Relaxed point defects in Y4ZnSi3 (Pmm2)

Each is one defect in a periodic cell, named by the atoms that it adds and removes. Nearby atoms may have rearranged, and its site needn't be the most stable one. Unless it was free, the lattice is the bulk crystal's, which may come from another functional.

One interstitial N atom (NSi6Y8Zn2, net moment 0.7 μB), relaxed in r2SCAN with the lattice free:
17
Lattice="0 -4.1516 -10.8409 -3.9386 -0.1051 10.8823 0 0.2102 -21.7646" pbc="T T T"
Si -1.992 -2.049 -20.944
Si -1.898 0.15 -15.64
Y -2.094 -1.969 -13.231
N -3.936 -0.879 -12.783
Y -3.936 -0.044 -10.78
Si -1.942 -2.154 -10.062
Si -3.936 -2.136 -8.494
Y -1.967 0.008 -7.805
Y -3.936 -2.117 -5.506
Si -2.035 0.045 -4.757
Zn -3.936 -4.015 -3.371
Zn -3.936 -0.09 -3.14
Y -1.84 -2.074 -2.349
Y -3.936 -0.124 0.115
Si -3.936 -2.225 2.417
Y -1.967 -0.097 3.078
Y -3.936 -2.201 5.357

One interstitial O atom (OSi24Y32Zn8, net moment 0.1 μB), relaxed in r2SCAN with the lattice free:
65
Lattice="-7.8625 -8.4691 0 7.8625 0 -10.7684 15.725 -16.9382 -21.5368" pbc="T T T"
Si 15.711 -23.293 -30.053
Si 19.659 -19.07 -30.016
Y 15.729 -19.078 -27.003
Y 19.64 -14.798 -27.003
Si 13.753 -21.173 -26.251
Si 17.684 -16.938 -26.255
Zn 11.769 -21.148 -24.707
Zn 15.71 -16.938 -24.742
Y 9.822 -23.296 -23.925
Y 13.77 -19.064 -23.923
Y 9.822 -18.932 -23.897
Y 13.77 -14.813 -23.923
Y 11.79 -21.176 -21.563
Y 7.997 -16.938 -21.614
Y 11.647 -16.938 -21.614
Y 15.722 -16.938 -21.58
Y 15.716 -12.707 -21.563
Si 13.735 -14.827 -20.853
Si 13.772 -10.581 -20.853
Si 9.822 -19.143 -20.718
Si 9.822 -14.733 -20.718
Si 11.795 -10.583 -19.284
Si 7.847 -19.07 -19.247
Si 7.847 -14.806 -19.247
Si 11.796 -14.806 -19.247
Y 5.891 -21.173 -18.562
Y 5.904 -16.938 -18.601
Y 9.822 -16.938 -18.568
Y 9.822 -12.677 -18.546
Y 7.867 -14.798 -16.234
Y 7.851 -10.595 -16.248
Y 11.792 -10.595 -16.248
Y 11.792 -6.343 -16.248
Si 5.96 -16.938 -15.609
Si 9.822 -8.469 -15.576
Si 5.891 -12.704 -15.483
Si 9.822 -12.696 -15.489
Zn 4.042 -16.938 -14.107
Zn 7.739 -8.469 -14.107
Zn 3.907 -12.728 -13.939
Zn 7.875 -12.679 -13.939
Y 1.959 -10.58 -13.157
Y 5.874 -10.594 -13.155
Y 5.874 -6.344 -13.155
Y 1.959 -14.944 -13.128
O 1.959 -16.938 -12.18
Y 3.928 -12.7 -10.794
Y 3.921 -8.469 -10.811
Y 7.854 -4.231 -10.794
Si 1.959 -10.582 -10.079
Si 1.959 -6.356 -10.079
Si 5.909 -6.357 -10.085
Si 5.872 -2.112 -10.085
Si -0.014 -10.583 -8.516
Si 3.933 -6.355 -8.516
Y -1.972 -12.704 -7.794
Y -1.985 -8.469 -7.833
Y 1.959 -8.469 -7.815
Y 1.959 -4.262 -7.777
Y -0.011 -6.343 -5.479
Y 3.915 -2.14 -5.466
Si -2.042 -8.469 -4.84
Si 1.959 -4.242 -4.721
Zn -3.929 -8.469 -3.205
Zn 0.012 -4.259 -3.17

One interstitial H atom (HSi24Y32Zn8, net moment 0.7 μB), relaxed in r2SCAN with the lattice free:
65
Lattice="-7.8606 -8.4556 0 7.8606 0 -10.7416 15.7212 -16.9112 -21.4831" pbc="T T T"
Si 15.72 -23.255 -29.956
Si 19.658 -19.028 -29.946
Y 15.729 -19.034 -26.926
Y 19.649 -14.788 -26.926
Si 13.758 -21.139 -26.176
Si 17.689 -16.911 -26.176
Zn 11.781 -21.123 -24.633
Zn 15.716 -16.911 -24.647
Y 9.828 -23.257 -23.846
Y 9.828 -18.958 -23.825
Y 13.765 -19.034 -23.848
Y 13.765 -14.789 -23.848
H 9.828 -16.911 -22.812
Y 11.795 -21.139 -21.496
Y 7.939 -16.911 -21.52
Y 11.717 -16.911 -21.52
Y 15.722 -12.684 -21.496
Si 13.752 -14.804 -20.781
Si 13.765 -10.563 -20.781
Si 9.828 -19.059 -20.73
Si 9.828 -14.764 -20.73
Si 7.859 -19.028 -19.205
Si 7.859 -14.795 -19.205
Si 11.798 -14.795 -19.205
Si 11.797 -10.567 -19.215
Y 5.898 -21.139 -18.496
Y 5.905 -16.911 -18.508
Y 9.828 -16.911 -18.499
Y 9.828 -12.676 -18.494
Y 7.868 -14.788 -16.184
Y 7.861 -10.574 -16.188
Y 11.795 -10.574 -16.188
Y 11.795 -6.337 -16.188
Si 5.921 -16.911 -15.475
Si 5.898 -12.683 -15.434
Si 9.828 -12.677 -15.43
Si 9.828 -8.456 -15.447
Zn 3.995 -16.911 -13.954
Zn 7.801 -8.456 -13.954
Zn 3.92 -12.699 -13.891
Zn 7.875 -12.668 -13.891
Y 1.968 -14.865 -13.084
Y 1.968 -10.565 -13.104
Y 5.891 -10.578 -13.107
Y 5.891 -6.333 -13.107
Y 3.934 -12.683 -10.754
Y 3.919 -8.456 -10.757
Y 7.861 -4.227 -10.754
Si 1.968 -10.569 -10.03
Si 1.968 -6.343 -10.03
Si 5.904 -6.348 -10.039
Si 5.892 -2.108 -10.039
Si -0.001 -10.567 -8.473
Si 3.936 -6.344 -8.473
Y -1.963 -12.683 -7.755
Y -1.97 -8.456 -7.766
Y 1.968 -8.456 -7.752
Y 1.968 -4.235 -7.752
Y 0 -6.337 -5.447
Y 3.928 -2.123 -5.443
Si -1.986 -8.456 -4.734
Si 1.968 -4.234 -4.689
Zn -3.92 -8.456 -3.164
Zn 0.015 -4.244 -3.149
Y -7.844 -8.456 -0.016

One interstitial F atom (FSi24Y32Zn8, net moment 0.4 μB), relaxed in r2SCAN with the lattice free:
65
Lattice="-7.8668 -8.467 0 7.8668 0 -10.7605 15.7337 -16.934 -21.521" pbc="T T T"
Si 15.732 -23.282 -30.028
Si 19.678 -19.058 -30.006
Y 15.745 -19.058 -26.992
Y 19.661 -14.801 -26.992
Si 13.769 -21.163 -26.243
Si 17.703 -16.93 -26.244
Zn 11.801 -21.168 -24.7
Zn 15.726 -16.93 -24.718
Y 9.836 -23.287 -23.905
Y 9.836 -19.043 -23.912
Y 13.768 -19.047 -23.91
Y 13.768 -14.812 -23.91
Y 11.802 -21.166 -21.552
Y 11.745 -16.93 -21.564
Y 15.748 -16.93 -21.556
Y 15.737 -12.699 -21.552
Si 13.761 -14.814 -20.836
Si 13.778 -10.578 -20.836
Si 9.836 -19.113 -20.747
Si 9.836 -14.746 -20.747
Si 11.807 -10.578 -19.267
Si 7.861 -19.058 -19.245
Si 7.861 -14.802 -19.245
Si 11.811 -14.802 -19.245
Y 5.91 -16.93 -18.571
Y 9.836 -16.93 -18.566
Y 5.903 -21.163 -18.548
Y 9.836 -12.681 -18.541
Y 7.878 -14.801 -16.232
Y 7.868 -10.587 -16.235
Y 11.804 -10.587 -16.235
Y 11.804 -6.338 -16.235
Si 5.954 -16.93 -15.569
Si 5.903 -12.696 -15.482
Si 9.836 -12.691 -15.478
Si 9.836 -8.463 -15.51
Zn 4.036 -16.93 -14.062
Zn 7.769 -8.463 -14.062
Zn 3.934 -12.691 -13.939
Zn 7.871 -12.701 -13.939
Y 1.969 -14.816 -13.152
Y 1.969 -10.572 -13.144
Y 5.904 -10.58 -13.15
Y 5.904 -6.345 -13.15
F 1.969 -16.93 -12.16
Y 0.06 -16.93 -10.803
Y 3.935 -12.693 -10.791
Y 3.924 -8.463 -10.796
Y 7.87 -4.226 -10.791
Si 1.969 -10.576 -10.067
Si 1.969 -6.349 -10.067
Si 5.911 -6.347 -10.076
Si 5.894 -2.111 -10.075
Si -0.002 -10.578 -8.507
Si 3.94 -6.348 -8.507
Y -1.964 -12.696 -7.787
Y -1.971 -8.463 -7.81
Y 1.969 -8.463 -7.792
Y 1.969 -4.244 -7.78
Y 0.001 -6.338 -5.474
Y 3.927 -2.124 -5.471
Si -2.016 -8.463 -4.809
Si 1.969 -4.235 -4.718
Zn -3.921 -8.463 -3.197
Zn 0.004 -4.224 -3.179

One interstitial B atom (BSi24Y32Zn8, net moment 1.6 μB), relaxed in r2SCAN with the lattice free:
65
Lattice="-7.8112 -8.564 0 7.8112 0 -10.7211 15.6224 -17.128 -21.4422" pbc="T T T"
Si 15.625 -23.484 -29.926
Si 19.558 -19.251 -29.864
Y 15.625 -19.25 -26.867
Y 19.564 -14.981 -26.86
Si 13.635 -21.34 -26.096
Si 17.609 -17.124 -26.142
Zn 11.719 -21.406 -24.553
Zn 15.625 -17.124 -24.589
Y 9.805 -23.574 -23.793
Y 9.757 -19.295 -23.78
Y 13.633 -19.238 -23.793
Y 13.633 -15.01 -23.793
Y 15.625 -12.829 -21.455
Y 11.734 -17.124 -21.416
Y 11.719 -12.842 -21.431
Si 9.774 -19.253 -20.728
Si 9.774 -14.994 -20.728
Si 13.672 -14.973 -20.722
Si 13.664 -10.69 -20.728
Si 7.814 -19.245 -19.176
Si 7.814 -15.003 -19.176
Si 11.747 -14.996 -19.143
Si 11.691 -10.687 -19.143
Y 5.857 -21.367 -18.47
Y 5.863 -17.124 -18.461
Y 9.764 -17.124 -18.461
Y 9.77 -12.88 -18.47
Y 7.814 -10.975 -16.173
Y 7.814 -14.997 -16.146
Y 11.686 -10.702 -16.139
Y 11.686 -6.417 -16.139
Si 9.678 -8.56 -15.491
Si 5.829 -17.124 -15.421
Si 5.824 -12.907 -15.374
Si 9.803 -12.907 -15.374
Zn 7.814 -8.56 -13.888
Zn 3.854 -17.124 -13.848
Zn 7.814 -12.917 -13.825
Zn 3.908 -12.842 -13.832
Y 1.946 -14.953 -13.059
Y 1.994 -10.674 -13.072
Y 5.87 -10.731 -13.059
Y 5.87 -6.389 -13.059
Y 7.814 -8.56 -10.761
Y 0.002 -8.56 -10.713
Y 3.893 -8.56 -10.694
Y 3.908 -4.278 -10.71
Y 7.814 -4.29 -10.734
Si 1.955 -10.71 -10.001
Si 1.955 -6.409 -10.001
Si 5.853 -6.43 -10.007
Si 5.861 -2.146 -10.001
Si 0.002 -10.763 -8.484
Si 3.88 -6.432 -8.422
Y -1.954 -12.88 -7.749
Y -1.794 -8.56 -7.676
Y 1.799 -8.56 -7.676
Y 1.959 -4.239 -7.749
B 0.002 -8.56 -5.68
Y 0.002 -6.145 -5.452
Y 3.941 -2.138 -5.417
Si -1.862 -8.56 -4.77
Si 1.992 -4.212 -4.653
Zn -3.849 -8.56 -3.127
Zn 0.002 -4.202 -3.104

One interstitial He atom (HeSi24Y32Zn8, net moment 0.3 μB), relaxed in r2SCAN with the lattice free:
65
Lattice="-7.8742 -8.4614 0 7.8742 0 -10.7403 15.7484 -16.9227 -21.4806" pbc="T T T"
Si 15.741 -23.253 -29.949
Si 19.678 -19.025 -29.949
Y 15.734 -19.018 -26.934
Y 19.67 -14.801 -26.934
Si 13.765 -21.14 -26.191
Si 17.702 -16.91 -26.189
Zn 11.808 -21.17 -24.655
Zn 15.727 -16.91 -24.644
Y 9.828 -19.111 -23.89
Y 9.828 -23.261 -23.846
Y 13.75 -19.023 -23.847
Y 13.75 -14.796 -23.847
Y 11.795 -21.135 -21.499
Y 11.863 -16.91 -21.468
Y 15.744 -16.91 -21.491
Y 15.735 -12.673 -21.499
Si 9.828 -19.029 -20.781
Si 9.828 -14.791 -20.781
Si 13.779 -14.788 -20.768
Si 13.751 -10.57 -20.768
Si 7.852 -19.025 -19.209
Si 7.852 -14.794 -19.209
Si 11.804 -14.794 -19.209
Si 11.789 -10.567 -19.209
Y 5.891 -21.14 -18.495
Y 5.878 -16.91 -18.49
Y 9.828 -16.91 -18.525
Y 9.828 -12.691 -18.506
Y 7.86 -14.801 -16.194
Y 7.86 -10.569 -16.19
Y 11.795 -10.569 -16.19
Y 11.795 -6.327 -16.19
Si 5.897 -16.91 -15.455
Si 5.891 -12.679 -15.451
Si 9.828 -12.688 -15.452
Si 9.828 -8.448 -15.399
Zn 3.962 -16.91 -13.927
Zn 7.848 -12.708 -13.915
Zn 3.933 -12.65 -13.915
Zn 7.819 -8.448 -13.927
Y 1.954 -14.709 -13.15
Y 1.954 -10.558 -13.106
Y 5.906 -10.562 -13.107
Y 5.906 -6.335 -13.107
He 1.954 -16.91 -12.069
Y 3.92 -12.685 -10.759
Y 3.912 -8.448 -10.751
Y 7.861 -4.223 -10.759
Y 7.793 -8.448 -10.727
Si 1.954 -10.566 -10.03
Si 1.954 -6.33 -10.03
Si 5.877 -6.327 -10.028
Si 5.905 -2.108 -10.028
Si -0.008 -10.567 -8.469
Si 3.915 -6.33 -8.469
Y -1.983 -12.679 -7.754
Y 1.954 -4.206 -7.766
Y -1.97 -8.448 -7.75
Y 1.954 -8.448 -7.747
Y 3.922 -2.096 -5.454
Y -0.014 -6.327 -5.45
Si -1.99 -8.448 -4.715
Si 1.954 -4.209 -4.712
Zn -3.946 -8.448 -3.164
Zn -0.026 -4.188 -3.174

One interstitial C atom (CSi24Y32Zn8, net moment 2.5 μB), relaxed in r2SCAN with the lattice free:
65
Lattice="-7.8424 -8.4353 0 7.8424 0.0001 -10.8458 15.6848 -16.8705 -21.6916" pbc="T T T"
Si 15.676 -23.16 -30.303
Si 19.613 -18.966 -30.238
Y 15.679 -18.95 -27.21
Y 19.616 -14.747 -27.21
Si 13.727 -21.066 -26.509
Si 17.648 -16.849 -26.473
Zn 11.775 -21.047 -24.976
Zn 15.686 -16.849 -24.905
Y 9.805 -23.138 -24.121
Y 13.751 -19.009 -24.096
Y 13.751 -14.689 -24.096
Y 9.805 -19.082 -23.961
Y 15.681 -16.849 -21.766
Y 11.775 -21.055 -21.719
Y 7.847 -16.849 -21.667
Y 11.764 -16.849 -21.667
Y 15.678 -12.62 -21.719
Si 9.805 -18.961 -20.951
Si 9.805 -14.737 -20.951
Si 13.728 -14.732 -20.979
Si 13.725 -10.53 -20.979
Si 11.777 -10.538 -19.457
Si 7.84 -18.966 -19.393
Si 7.84 -14.732 -19.393
Si 11.77 -14.732 -19.393
Y 5.884 -21.067 -18.68
Y 5.886 -16.849 -18.708
Y 9.805 -16.849 -18.684
Y 9.805 -12.618 -18.713
C 9.805 -8.414 -16.725
Y 7.837 -14.747 -16.365
Y 7.994 -10.34 -16.377
Y 11.616 -10.34 -16.377
Y 11.616 -6.487 -16.377
Si 5.884 -12.631 -15.663
Si 9.805 -12.593 -15.654
Si 5.859 -16.849 -15.577
Si 9.805 -8.414 -14.931
Zn 3.933 -12.651 -14.13
Zn 7.836 -12.611 -14.13
Zn 4.048 -16.849 -13.83
Zn 7.72 -8.414 -13.83
Y 1.963 -10.56 -13.275
Y 5.86 -10.574 -13.25
Y 5.86 -6.253 -13.25
Y 1.963 -14.616 -13.115
Y 3.933 -12.643 -10.873
Y 3.929 -8.414 -10.92
Y 7.836 -4.208 -10.873
Si 1.963 -10.554 -10.217
Si 1.963 -6.273 -10.217
Si 5.883 -6.297 -10.133
Si 5.886 -2.095 -10.133
Si -0.009 -10.538 -8.611
Si 3.935 -6.29 -8.611
Y 1.963 -8.414 -8.087
Y -1.96 -8.414 -7.862
Y 1.963 -4.209 -7.868
Y -1.958 -12.631 -7.834
Y 0.152 -6.487 -5.532
Y 3.932 -2.08 -5.519
Si 1.963 -4.234 -4.808
Si -1.933 -8.414 -4.731
Zn -0.007 -4.216 -3.285
Zn -3.918 -8.414 -3.213

One interstitial P atom (PSi24Y32Zn8, net moment 0.1 μB), relaxed in r2SCAN with the lattice free:
65
Lattice="-7.9401 -8.4763 0 7.9401 0 -10.7218 15.8803 -16.9525 -21.4436" pbc="T T T"
Si 15.883 -23.316 -29.858
Si 19.853 -19.078 -29.924
Y 15.883 -19.139 -26.886
Y 19.815 -14.84 -26.916
Si 13.847 -21.204 -26.158
Si 17.839 -16.981 -26.182
Zn 11.827 -21.092 -24.648
Zn 15.883 -16.967 -24.633
Y 9.855 -23.316 -23.828
Y 9.916 -19.067 -23.819
Y 13.909 -19.089 -23.819
Y 13.97 -14.84 -23.828
Y 11.873 -21.178 -21.453
Y 11.953 -16.978 -21.453
Y 11.953 -12.702 -21.453
Y 15.883 -12.716 -21.453
Si 9.91 -19.052 -20.767
Si 13.915 -10.576 -20.767
Si 10.034 -14.84 -20.731
Si 13.915 -14.84 -20.745
Si 7.943 -19.062 -19.192
Si 7.943 -14.84 -19.235
Si 11.931 -14.84 -19.174
Si 11.913 -10.602 -19.202
Y 5.967 -21.193 -18.48
Y 5.958 -16.962 -18.486
Y 9.927 -16.962 -18.486
Y 9.927 -12.718 -18.486
Y 7.943 -14.84 -16.197
Y 11.913 -10.602 -16.2
Y 7.943 -10.54 -16.164
Y 11.95 -6.364 -16.194
Si 5.986 -16.981 -15.461
Si 5.986 -12.699 -15.461
Si 9.899 -12.699 -15.461
Si 9.978 -8.476 -15.436
Zn 4.058 -17.065 -13.927
Zn 7.943 -12.713 -13.911
Zn 4.058 -12.615 -13.927
Zn 7.943 -8.521 -13.886
Y 2.497 -14.84 -13.105
Y 1.976 -10.613 -13.098
Y 5.969 -10.591 -13.098
P 7.943 -6.364 -12.834
Y 7.943 -8.398 -10.791
Y 7.943 -4.33 -10.791
Y 3.932 -8.502 -10.731
Si 1.97 -10.628 -10.045
Si 1.97 -6.364 -10.023
Si 5.852 -6.364 -10.009
Si 5.975 -2.152 -10.045
Si 0.002 -10.618 -8.47
Si 3.955 -6.364 -8.452
Y -1.982 -12.718 -7.765
Y -1.974 -8.487 -7.759
Y 1.978 -8.487 -7.759
Y 1.978 -4.24 -7.759
Y 3.972 -2.126 -5.478
Y 0.002 -6.364 -5.341
Si -2.033 -8.476 -4.714
Si 2.038 -4.252 -4.714
Zn -4.053 -8.588 -3.205
Zn 0.002 -4.207 -3.164
Y -2.492 -6.364 -2.383
Y 0.002 -0.012 -0.01

One interstitial Mg atom (MgSi24Y32Zn8, net moment 0.2 μB), relaxed in r2SCAN with the lattice free:
65
Lattice="-7.9298 -8.5073 -0.0088 7.9298 -0.011 -10.7549 15.8596 -17.0365 -21.5276" pbc="T T T"
Y 15.862 -25.432 -32.204
Si 15.862 -23.41 -29.995
Si 19.815 -19.195 -30.02
Y 15.862 -19.2 -27.002
Y 19.808 -14.942 -27.024
Si 13.821 -21.316 -26.304
Si 17.848 -17.095 -26.248
Zn 11.818 -21.389 -24.765
Zn 15.862 -17.165 -24.635
Y 13.486 -19.181 -24.033
Y 9.903 -23.464 -23.935
Y 9.889 -19.171 -23.943
Y 13.89 -14.957 -23.927
Y 15.862 -12.807 -21.557
Y 11.895 -17.067 -21.547
Si 9.908 -19.186 -20.846
Si 9.942 -14.964 -20.822
Si 13.852 -14.898 -20.84
Si 13.886 -10.678 -20.837
Si 7.932 -19.19 -19.286
Si 11.891 -14.936 -19.263
Si 11.909 -10.677 -19.256
Si 7.932 -14.974 -19.211
Y 5.927 -21.3 -18.579
Y 5.94 -17.081 -18.554
Y 9.924 -17.081 -18.554
Y 9.921 -12.803 -18.577
Y 7.932 -10.668 -16.265
Y 11.837 -10.685 -16.282
Y 11.916 -6.424 -16.261
Y 7.932 -14.991 -16.211
Si 5.946 -17.084 -15.493
Si 5.995 -12.825 -15.531
Si 9.869 -12.825 -15.531
Si 9.886 -8.53 -15.537
Zn 3.918 -16.998 -14.035
Zn 4.046 -12.871 -14.001
Zn 7.932 -12.789 -13.952
Zn 7.932 -8.498 -13.959
Y 2.377 -10.663 -13.269
Y 5.975 -10.653 -13.18
Y 2.072 -14.986 -13.141
Y 5.862 -6.479 -13.132
Y 3.955 -12.788 -10.805
Y 3.969 -8.548 -10.783
Y 7.932 -8.532 -10.788
Y 0.002 -12.909 -10.633
Si 1.969 -10.655 -10.173
Si 5.965 -2.147 -10.164
Si 2.012 -6.379 -10.076
Si 5.922 -6.446 -10.058
Si 0.002 -10.653 -8.538
Si 3.973 -6.418 -8.499
Y -1.987 -12.792 -7.822
Y -1.996 -8.535 -7.819
Y 2 -8.535 -7.819
Y 2.007 -4.274 -7.806
Y 0.002 -6.372 -5.479
Y 4.027 -2.166 -5.518
Si -1.952 -8.519 -4.782
Si 2.043 -4.279 -4.777
Zn -3.913 -8.48 -3.271
Mg 0.002 -4.242 -3.082
Zn 0.002 -2.133 -1.4
Y -3.951 -4.27 -0.041

One interstitial Al atom (AlSi24Y32Zn8, net moment 0.8 μB), relaxed in r2SCAN with the lattice free:
65
Lattice="-7.9153 -8.507 -0.0017 7.9153 -0.0021 -10.7239 15.8305 -17.0182 -21.4511" pbc="T T T"
Si 15.824 -23.44 -29.924
Si 19.784 -19.189 -29.925
Y 15.774 -19.186 -26.948
Y 19.784 -14.988 -26.884
Si 13.819 -21.338 -26.206
Si 17.792 -17.074 -26.154
Zn 15.755 -16.99 -24.678
Zn 11.869 -21.307 -24.635
Y 9.908 -19.193 -23.853
Y 13.83 -19.193 -23.853
Y 9.888 -23.441 -23.839
Y 13.849 -14.96 -23.833
Y 11.869 -17.067 -21.472
Y 15.822 -12.801 -21.487
Y 15.834 -8.557 -21.477
Y 11.869 -12.925 -21.39
Si 13.839 -10.674 -20.876
Si 9.896 -19.19 -20.763
Si 9.873 -14.962 -20.762
Si 13.865 -14.962 -20.762
Si 11.869 -10.677 -19.252
Si 7.925 -19.185 -19.196
Si 11.869 -14.965 -19.164
Si 7.913 -14.931 -19.198
Y 5.945 -21.311 -18.518
Y 5.947 -17.06 -18.519
Y 9.879 -17.072 -18.487
Y 9.878 -12.804 -18.517
Y 7.909 -14.935 -16.203
Y 7.964 -10.677 -16.222
Y 11.869 -10.684 -16.223
Y 11.869 -6.384 -16.17
Si 5.898 -17.042 -15.484
Si 9.919 -12.829 -15.48
Si 9.925 -8.535 -15.483
Si 5.943 -12.786 -15.425
Zn 7.982 -8.481 -13.953
Zn 3.954 -17.085 -13.915
Zn 7.97 -12.874 -13.938
Al 3.954 -12.74 -13.807
Y 6.315 -10.66 -13.237
Y 1.973 -14.958 -13.109
Y 5.935 -6.425 -13.112
Zn 3.954 -10.649 -12.176
Y 7.916 -4.292 -10.762
Y 3.954 -8.417 -10.656
Y 3.954 -4.299 -10.747
Si 1.984 -10.672 -10.152
Si 1.951 -6.392 -10.038
Si 5.956 -6.392 -10.038
Si 5.926 -2.174 -10.036
Si -0.018 -10.676 -8.471
Si 3.954 -6.39 -8.434
Y -1.973 -12.789 -7.763
Y -1.972 -8.563 -7.762
Y 1.961 -8.551 -7.793
Y 1.965 -4.282 -7.761
Y -0.002 -6.426 -5.477
Y 3.954 -2.152 -5.434
Si -1.97 -8.563 -4.705
Si 1.964 -4.277 -4.7
Zn -0.063 -4.365 -3.213
Zn -3.962 -8.591 -3.101
Y 1.592 -2.151 -2.512
Y -0.011 -0.046 -0.028
